Relaxed structures from a DFT study of interstitial H in amorphous In-Ga-Zn oxide (In:Ga:Zn = 1:4:1)

They can include metastable forms and reference structures, such as a clean host or a free molecule. Learned potentials proposed many of the starting structures, and made any amorphous part.

A periodic cell (Ga48HIn12O102Zn12, charge -1), relaxed in HSE06:
175
Lattice="12.8 0 0 0 12.8 0 0 0 12.8" pbc="T T T"
O 8.529 0.033 0.077
O 7.456 4.576 0.211
O 5.449 0.105 0.273
O 0.04 3.941 0.334
Zn 11.953 5.699 0.287
O 11.1 10.767 0.312
O 4.907 3.911 0.415
O 2.74 5.971 0.353
O 8.447 9.931 0.358
O 11.796 1.283 0.577
Ga 5.372 1.994 0.575
Ga 1.638 10.689 0.64
O 9.576 2.982 0.666
In 6.989 11.455 0.653
Zn 1.716 7.623 0.852
Ga 2.664 0.828 1.177
O 10.322 5.574 1.239
Zn 1.472 4.674 1.348
O 10.758 8.371 1.288
Ga 4.35 8.845 1.318
Zn 8.788 1.357 1.415
O 7.896 6.896 1.457
O 2.584 9.199 1.637
Ga 9.803 9.982 1.62
O 2.882 11.872 1.594
O 6.825 2.178 1.753
In 4.266 5.387 1.759
O 0.388 6.475 1.773
O 5.744 10.001 1.792
O 4.102 1.668 2.02
Ga 7.114 4.064 1.985
O 5.001 7.278 1.989
O 1.47 1.867 2.124
Ga 10.133 3.987 2.111
Ga 9.6 7.135 2.084
Ga 12.44 1.79 2.223
O 0.579 11.012 2.331
Zn 6.788 8.041 2.51
O 7.156 12.104 2.66
O 2.669 4.426 2.885
O 10.112 11.231 2.941
O 11.639 3.301 2.976
O 8.774 8.836 2.954
O 8.579 4.109 3.103
O 5.722 4.611 3.078
Ga 2.152 11.478 3.24
In 5.683 0.932 3.256
O 9.418 1.193 3.266
Ga 11.882 11.416 3.322
Ga 12.416 6.913 3.384
O 12.05 0.503 3.468
Ga 6.073 10.655 3.621
O 10.567 6.652 3.689
In 2.688 2.404 3.883
O 0.138 8.579 3.928
Ga 8.49 12.505 4.018
O 4.908 11.995 4.136
O 6.105 8.857 4.181
O 3.099 7.337 4.393
O 2.836 10.258 4.399
O 2.173 0.138 4.458
Zn 8.405 2.736 4.48
Zn 2.322 5.547 4.518
Ga 1.909 8.702 4.539
O 4.666 2.377 4.639
Zn 12.443 3.999 4.617
O 7.22 1.121 4.676
O 0.388 5.814 4.668
Ga 8.803 9.402 4.694
Ga 10.858 1.152 4.773
Ga 5.277 4.262 4.873
O 7.668 10.909 4.862
O 12.613 11.096 5.001
O 1.185 2.949 5.2
O 10.458 9.77 5.35
Ga 9.953 6.69 5.445
In 4.931 7.717 5.388
O 10.095 2.673 5.502
O 6.009 5.956 5.584
Ga 0.735 12.568 5.639
O 9.674 12.706 5.583
O 3.622 4.681 5.735
O 8.489 7.792 5.679
Ga 12.18 9.225 5.663
O 6.817 3.544 5.788
In 3.688 11.654 5.848
O 12.291 1.035 6.065
O 9.204 5.156 6.135
O 11.442 7.384 6.301
O 1.137 8.836 6.256
In 6.045 1.61 6.357
Ga 7.391 5.166 6.517
O 5.277 10.393 6.469
O 12.014 4.374 6.58
Ga 0.476 2.531 6.945
Ga 12.673 6.103 6.87
Ga 7 11.079 6.878
Zn 10.297 11.054 6.86
O 1.775 11.69 6.921
O 4.363 0.486 6.977
Ga 10.203 3.684 7.067
O 3.84 8.281 7.095
O 7.329 0.052 7.21
Ga 9.067 0.697 7.25
O 1.696 6.299 7.207
O 8.541 10.064 7.236
Ga 8.061 8.32 7.45
Ga 2.97 4.915 7.452
Ga 2.116 8.062 7.614
O 11.923 9.993 7.68
O 6.343 7.864 7.8
O 8.742 2.422 7.864
H 0.953 1.297 7.952
O 1.773 3.596 7.953
Ga 5.136 9.295 8.073
Ga 0.82 10.745 8.193
O 10.317 12.543 8.17
O 11.58 2.558 8.299
O 5.826 2.245 8.42
O 7.352 5.34 8.357
O 10.187 4.805 8.639
O 9.222 7.511 8.608
Ga 4.443 0.996 8.719
O 12.434 6.991 8.686
O 6.403 10.579 8.668
O 3.981 5.443 8.845
In 11.035 8.472 8.817
Zn 5.702 6.23 8.911
O 1.741 9.325 8.928
In 11.906 0.646 9.17
Ga 7.468 2.299 9.285
Ga 8.841 5.82 9.352
O 0.504 11.96 9.522
O 2.968 1.639 9.6
Ga 11.42 3.885 9.581
Ga 1.532 3.131 9.728
O 4.532 8.849 9.764
O 7.79 0.626 10.024
O 0.248 4.59 10.013
Ga 6.749 11.79 9.954
O 5.012 12.627 10.017
Ga 0.421 6.411 10.242
O 2.115 7.064 10.462
O 8.46 11.088 10.519
O 0.366 1.923 10.651
O 7.738 3.473 10.668
O 10.436 9.045 10.746
In 2.675 9.097 10.84
Zn 1.662 12.651 10.93
O 10.895 0.195 11.043
O 5.613 5.732 10.995
O 2.675 3.831 11.052
In 3.53 5.732 11.11
Ga 9.096 12.714 11.148
Ga 3.678 2.334 11.166
O 10.715 3.341 11.169
O 9.035 5.761 11.171
O 7.357 8.248 11.209
Ga 5.686 9.007 11.191
O 5.468 2.347 11.438
Ga 8.74 9.51 11.367
O 5.979 10.824 11.575
O 2.947 11.075 11.575
Ga 6.179 4.11 11.692
O 12.22 6.922 11.669
Ga 4.47 12.091 11.734
Ga 9.074 3.994 11.951
Ga 12.156 2.607 12.1
O 3.012 0.946 12.179
O 4.295 8.508 12.284
In 11.776 8.878 12.338
Zn 7.728 6.642 12.372
O 1.046 9.181 12.374
O 0.751 12.129 12.575
Ga 11.758 12.363 12.583

A periodic cell (Ga48HIn12O102Zn12, charge -1), relaxed in r2SCAN:
175
Lattice="12.8 0 0 0 12.8 0 0 0 12.8" pbc="T T T"
O 5.39 0.112 0.225
O 7.429 4.595 0.167
Zn 11.969 5.687 0.241
O 11.03 10.775 0.248
O 0.036 3.907 0.311
O 2.7 5.964 0.32
O 4.875 3.919 0.377
Ga 5.322 2.007 0.545
O 8.374 9.953 0.474
O 11.787 1.262 0.589
O 9.56 2.988 0.602
In 6.939 11.487 0.611
Zn 1.672 7.594 0.843
Ga 1.449 10.624 0.908
O 10.312 5.579 1.148
Ga 2.657 0.758 1.165
Zn 8.71 1.387 1.273
Zn 1.451 4.644 1.336
O 10.835 8.408 1.306
Ga 4.25 8.88 1.407
O 7.921 6.875 1.476
Ga 9.842 10.024 1.628
O 6.805 2.207 1.695
In 4.238 5.405 1.728
O 2.787 11.816 1.698
O 0.372 6.427 1.775
O 2.473 9.114 1.849
O 5.663 10.052 1.762
Ga 7.092 4.104 1.943
O 5.008 7.294 1.927
O 4.081 1.646 1.997
Ga 10.113 4.001 2.039
Ga 9.645 7.164 2.039
O 1.467 1.786 2.161
Ga 12.45 1.712 2.251
Zn 6.799 8.024 2.472
O 0.442 11.099 2.534
O 7.158 12.146 2.599
O 11.562 3.234 2.943
O 2.648 4.413 2.869
O 8.846 8.859 2.94
O 10.081 11.382 2.911
O 9.353 1.255 3.105
O 8.568 4.15 3.055
O 5.705 4.633 3.054
In 5.706 0.976 3.228
Ga 12.417 6.983 3.363
Ga 2.045 11.582 3.396
Ga 6.117 10.659 3.549
O 10.581 6.577 3.63
O 12.079 0.557 3.678
Ga 11.771 11.381 3.686
In 2.655 2.397 3.914
O 0.123 8.648 3.91
Ga 8.528 12.486 3.902
O 6.146 8.858 4.104
O 4.992 12.014 4.113
O 3.147 7.361 4.37
Ga 1.921 8.718 4.447
O 2.841 10.296 4.422
Ga 10.636 1.329 4.46
Zn 8.319 2.876 4.487
Zn 12.38 4.115 4.473
Zn 2.332 5.602 4.465
O 2.218 0.185 4.639
O 7.281 1.172 4.63
O 4.667 2.389 4.608
O 0.409 5.859 4.641
Ga 8.886 9.44 4.675
Ga 5.231 4.28 4.842
O 7.715 10.932 4.794
O 0.983 2.906 5.076
O 10.61 9.954 5.114
O 12.746 11.189 5.273
O 10.137 2.768 5.43
Ga 9.95 6.654 5.375
In 4.957 7.817 5.404
O 9.747 0.001 5.477
O 5.934 5.969 5.585
O 8.539 7.819 5.614
O 6.808 3.582 5.743
O 3.533 4.603 5.689
Ga 12.213 9.208 5.803
In 3.889 11.599 5.819
Ga 0.974 12.509 6.012
O 9.154 5.162 6.114
O 11.43 7.386 6.189
O 1.175 8.739 6.202
In 6.096 1.623 6.324
O 5.395 10.241 6.391
O 11.99 4.426 6.521
Ga 7.333 5.206 6.514
Ga 7.062 11.041 6.806
O 4.448 0.495 6.931
Ga 0.356 2.807 6.852
Ga 12.663 6.17 6.853
Zn 10.374 11.034 6.859
O 0.177 0.961 7.018
O 7.36 0.018 7.14
Ga 10.15 3.71 7.06
O 3.852 8.275 7.146
O 8.614 10.035 7.106
O 2.229 11.638 7.112
Ga 9.084 0.682 7.158
O 1.688 6.285 7.257
Ga 2.937 4.885 7.424
Ga 8.093 8.306 7.398
Ga 2.111 8.097 7.633
O 11.761 9.843 7.645
H 1.988 10.889 7.686
O 8.753 2.416 7.774
O 6.374 7.821 7.756
O 1.755 3.475 7.9
Ga 5.18 9.25 8.109
O 10.305 12.534 8.116
O 11.615 2.631 8.268
O 5.866 2.264 8.383
O 7.294 5.277 8.354
O 10.135 4.787 8.632
O 12.326 6.892 8.646
O 9.181 7.458 8.576
O 6.457 10.55 8.607
Ga 4.477 1.006 8.675
O 3.969 5.342 8.821
Zn 5.66 6.217 8.902
O 1.754 9.428 8.889
In 11.947 0.642 9.034
In 10.941 8.404 9.102
Ga 7.5 2.279 9.246
Ga 8.775 5.799 9.342
Ga 0.04 10.188 9.309
O 2.987 1.647 9.54
O 0.513 11.958 9.493
Ga 11.423 3.937 9.57
Ga 1.531 3.118 9.726
O 4.545 8.768 9.784
O 7.867 0.585 9.922
Ga 6.8 11.757 9.906
O 0.283 4.583 9.969
O 5.099 12.65 9.953
Ga 0.438 6.418 10.171
O 2.131 7.087 10.36
O 8.485 11.017 10.52
O 0.367 1.888 10.599
O 7.739 3.45 10.635
In 2.636 9.13 10.839
O 10.937 0.19 10.998
O 5.585 5.728 10.952
O 10.103 8.63 11.029
Zn 1.629 12.568 10.963
Ga 3.657 2.306 11.142
O 10.728 3.335 11.137
O 2.651 3.809 11.056
In 3.497 5.72 11.082
O 9.023 5.748 11.148
Ga 9.145 12.67 11.085
O 7.223 8.202 11.327
Ga 5.587 8.979 11.279
O 5.454 2.338 11.402
O 2.974 11.135 11.36
Ga 8.586 9.473 11.506
O 5.978 10.809 11.529
Ga 6.158 4.104 11.645
Ga 4.485 12.091 11.634
O 12.31 6.905 11.653
Ga 9.077 3.996 11.901
Ga 12.154 2.567 12.073
O 2.947 0.942 12.162
In 11.764 8.895 12.239
Zn 7.738 6.616 12.387
O 4.147 8.601 12.354
O 1.059 9.186 12.492
Ga 11.753 12.355 12.574
O 0.748 12.062 12.661
O 8.486 0.043 12.78

A periodic cell (Ga48HIn12O102Zn12, charge -1), relaxed in HSE06:
175
Lattice="12.8 0 0 0 12.8 0 0 0 12.8" pbc="T T T"
O 5.38 0.104 0.223
O 7.439 4.59 0.164
O 0.041 3.909 0.311
Zn 11.964 5.689 0.257
O 2.721 5.963 0.319
O 11.039 10.781 0.257
O 4.914 3.924 0.415
O 8.378 9.984 0.485
O 11.811 1.263 0.571
Ga 5.317 1.998 0.55
O 9.562 2.987 0.589
In 6.932 11.495 0.622
Zn 1.679 7.599 0.83
Ga 1.446 10.619 0.911
Ga 2.658 0.759 1.16
O 10.315 5.585 1.173
Zn 8.694 1.397 1.265
Zn 1.459 4.667 1.326
O 10.828 8.418 1.311
Ga 4.257 8.883 1.398
O 7.93 6.896 1.467
Ga 9.844 10.03 1.637
O 6.791 2.197 1.7
In 4.244 5.407 1.732
O 2.779 11.821 1.689
O 0.376 6.445 1.768
O 2.483 9.124 1.826
O 5.671 10.046 1.769
Ga 7.066 4.09 1.931
O 4.997 7.295 1.927
O 4.084 1.633 1.993
Ga 10.098 3.998 2.03
Ga 9.644 7.174 2.049
Ga 12.453 1.725 2.234
O 1.471 1.783 2.162
Zn 6.792 8.03 2.467
O 0.457 11.093 2.542
O 7.145 12.144 2.608
O 11.549 3.228 2.932
O 2.659 4.415 2.862
O 8.841 8.861 2.947
O 10.095 11.362 2.935
O 8.55 4.13 3.034
O 9.334 1.239 3.096
O 5.704 4.644 3.061
In 5.692 0.973 3.236
Ga 12.42 6.979 3.363
Ga 2.061 11.585 3.389
O 10.58 6.6 3.637
Ga 6.115 10.656 3.556
O 12.067 0.572 3.654
Ga 11.79 11.407 3.675
In 2.648 2.402 3.907
O 0.127 8.638 3.925
Ga 8.513 12.485 3.91
O 6.127 8.857 4.111
O 4.986 12.01 4.11
Ga 10.62 1.332 4.434
O 3.134 7.37 4.378
O 2.839 10.303 4.423
Zn 8.311 2.879 4.485
Zn 12.38 4.1 4.472
Zn 2.327 5.604 4.455
Ga 1.917 8.731 4.461
O 2.212 0.184 4.631
O 7.261 1.18 4.627
O 4.649 2.397 4.601
O 0.407 5.834 4.602
Ga 8.887 9.438 4.678
Ga 5.224 4.282 4.843
O 7.712 10.925 4.793
O 0.99 2.899 5.076
O 10.597 9.929 5.151
O 12.721 11.206 5.277
O 10.14 2.77 5.416
Ga 9.957 6.661 5.381
In 4.945 7.8 5.387
O 9.735 0.018 5.46
O 5.934 5.971 5.589
O 8.549 7.823 5.632
O 6.795 3.583 5.745
O 3.534 4.625 5.694
Ga 12.206 9.196 5.807
In 3.896 11.604 5.816
Ga 0.976 12.508 6.003
O 9.157 5.164 6.109
O 11.451 7.363 6.187
O 1.181 8.773 6.208
In 6.098 1.623 6.323
O 5.39 10.259 6.403
O 12 4.417 6.531
Ga 7.337 5.205 6.505
Ga 7.055 11.047 6.816
O 4.46 0.495 6.927
Ga 0.369 2.801 6.853
Ga 12.644 6.154 6.908
Zn 10.372 11.005 6.881
O 0.207 0.961 7.028
O 7.368 0.023 7.122
Ga 9.092 0.676 7.145
Ga 10.154 3.702 7.05
O 3.868 8.269 7.134
O 8.595 10.041 7.121
O 2.236 11.638 7.096
O 1.672 6.303 7.261
Ga 2.926 4.902 7.42
Ga 8.103 8.309 7.412
Ga 2.125 8.109 7.614
O 11.764 9.818 7.655
H 1.998 10.894 7.67
O 8.765 2.406 7.767
O 6.391 7.828 7.786
O 1.75 3.493 7.903
Ga 5.191 9.247 8.105
O 10.323 12.54 8.091
O 11.621 2.618 8.264
O 7.308 5.288 8.342
O 5.88 2.254 8.375
O 10.141 4.77 8.623
O 9.204 7.466 8.582
O 6.445 10.568 8.61
Ga 4.487 1.006 8.67
O 12.304 6.873 8.678
O 3.955 5.362 8.812
Zn 5.665 6.199 8.903
O 1.761 9.411 8.895
In 11.952 0.635 9.027
In 10.951 8.404 9.148
Ga 7.512 2.265 9.238
Ga 8.794 5.8 9.322
Ga 0.048 10.176 9.295
O 3 1.659 9.524
O 0.498 11.947 9.496
Ga 11.429 3.921 9.562
Ga 1.529 3.126 9.724
O 4.546 8.786 9.781
O 7.877 0.575 9.913
Ga 6.803 11.758 9.911
O 0.279 4.585 9.972
O 5.109 12.665 9.959
Ga 0.432 6.418 10.195
O 2.123 7.082 10.401
O 8.482 11.015 10.529
O 0.361 1.902 10.586
O 7.726 3.423 10.641
In 2.644 9.125 10.837
O 5.564 5.7 10.947
O 10.931 0.178 10.993
O 2.659 3.805 11.049
Zn 1.63 12.537 10.963
Ga 3.647 2.293 11.133
O 10.733 3.336 11.132
In 3.491 5.71 11.076
O 9.011 5.726 11.127
O 10.096 8.637 11.059
Ga 9.142 12.664 11.089
O 7.22 8.214 11.349
Ga 5.589 8.991 11.272
O 2.988 11.129 11.339
O 5.432 2.346 11.427
Ga 8.581 9.482 11.527
O 5.984 10.815 11.531
Ga 4.491 12.086 11.626
Ga 6.158 4.098 11.658
O 12.299 6.911 11.666
Ga 9.069 3.979 11.882
Ga 12.161 2.578 12.066
O 2.938 0.943 12.159
O 4.155 8.616 12.348
In 11.759 8.897 12.255
Zn 7.764 6.614 12.384
O 1.051 9.193 12.486
Ga 11.757 12.353 12.562
O 0.746 12.046 12.656
O 8.464 0.051 12.772
